Relaxed structures: I41md NbP(103) on Pnma Sb2S3(101)

5 cells of NbP(103) on 2 of Sb2S3(101), with [3-1-1] along [010]; the film is strained by −0.4% and −2.3% in the plane and +1.0% along its normal. The learned potential PET-MAD placed the film on the substrate, for up to three pairs of terminations. DFT then relaxed up to 6 Å on each side of the interface, with the rest of the substrate held and the rest of the film rigid, and the same atoms of each slab alone.

The strained slab of I41md NbP(103) alone (50 Nb and 50 P atoms), relaxed in r2SCAN+rVV10:
100
Lattice="-7.6777 0 0 -3.8389 -16.0262 0 0 0 25.6" pbc="T T F"
P -6.105 -15.485 7.234
P -5.337 -12.28 7.235
P -4.569 -9.075 7.234
P -3.802 -5.87 7.235
P -3.034 -2.665 7.235
P -9.749 -13.044 7.839
P -8.981 -9.838 7.838
P -8.214 -6.633 7.838
P -7.446 -3.428 7.838
P -6.678 -0.223 7.838
Nb -7.325 -13.515 8.013
Nb -6.557 -10.309 8.012
Nb -5.789 -7.104 8.012
Nb -5.021 -3.899 8.012
Nb -4.253 -0.694 8.012
Nb -4.215 -14.232 8.459
Nb -3.447 -11.027 8.459
Nb -2.679 -7.822 8.459
Nb -1.912 -4.616 8.459
Nb -1.144 -1.411 8.459
P -8.091 -15.037 9.826
P -7.323 -11.832 9.826
P -6.555 -8.627 9.826
P -5.788 -5.421 9.826
P -5.02 -2.216 9.826
P -4.98 -15.751 10.366
Nb -9.46 -13.042 10.384
P -4.212 -12.546 10.366
Nb -8.692 -9.837 10.384
P -3.445 -9.341 10.366
Nb -7.924 -6.632 10.384
P -2.677 -6.135 10.366
Nb -7.156 -3.426 10.384
P -1.909 -2.93 10.366
Nb -6.389 -0.221 10.384
Nb -6.338 -13.748 11.042
Nb -5.57 -10.543 11.042
Nb -4.803 -7.338 11.042
Nb -4.035 -4.133 11.042
Nb -3.267 -0.927 11.042
P -10.221 -14.567 12.279
P -9.454 -11.362 12.279
P -8.686 -8.157 12.279
P -7.918 -4.952 12.279
P -7.15 -1.746 12.279
Nb -4.658 -15.779 12.913
P -7.111 -15.265 12.928
Nb -3.89 -12.573 12.913
P -6.343 -12.06 12.928
Nb -3.122 -9.368 12.913
P -5.576 -8.855 12.928
Nb -2.355 -6.163 12.913
P -4.808 -5.649 12.928
Nb -1.587 -2.958 12.913
P -4.04 -2.444 12.928
Nb -8.468 -13.271 13.568
Nb -7.7 -10.066 13.568
Nb -6.932 -6.86 13.568
Nb -6.165 -3.655 13.568
Nb -5.397 -0.45 13.568
P -4.619 -14.101 14.81
P -3.852 -10.896 14.81
P -3.084 -7.691 14.81
P -2.316 -4.486 14.81
P -1.548 -1.28 14.81
Nb -6.774 -15.305 15.441
P -9.262 -14.785 15.428
Nb -6.007 -12.1 15.441
P -8.495 -11.58 15.428
Nb -5.239 -8.895 15.441
P -7.727 -8.374 15.428
Nb -4.471 -5.689 15.441
P -6.959 -5.169 15.428
Nb -3.703 -2.484 15.441
P -6.191 -1.964 15.428
Nb -11.385 -15.999 16.219
Nb -10.617 -12.794 16.219
Nb -9.85 -9.588 16.219
Nb -9.082 -6.383 16.219
Nb -8.314 -3.178 16.219
P -6.81 -13.606 17.345
P -6.043 -10.401 17.345
P -5.275 -7.196 17.345
P -4.507 -3.99 17.345
P -3.739 -0.785 17.345
Nb -8.871 -14.822 17.796
Nb -8.103 -11.617 17.796
Nb -7.335 -8.412 17.796
Nb -6.568 -5.207 17.796
Nb -5.8 -2.001 17.796
Nb -5.7 -15.551 18.267
P -3.496 -14.378 18.335
Nb -4.933 -12.346 18.267
P -2.729 -11.173 18.335
Nb -4.165 -9.141 18.267
P -1.961 -7.968 18.335
Nb -3.397 -5.936 18.267
P -1.193 -4.763 18.335
Nb -2.629 -2.73 18.267
P -0.425 -1.557 18.335
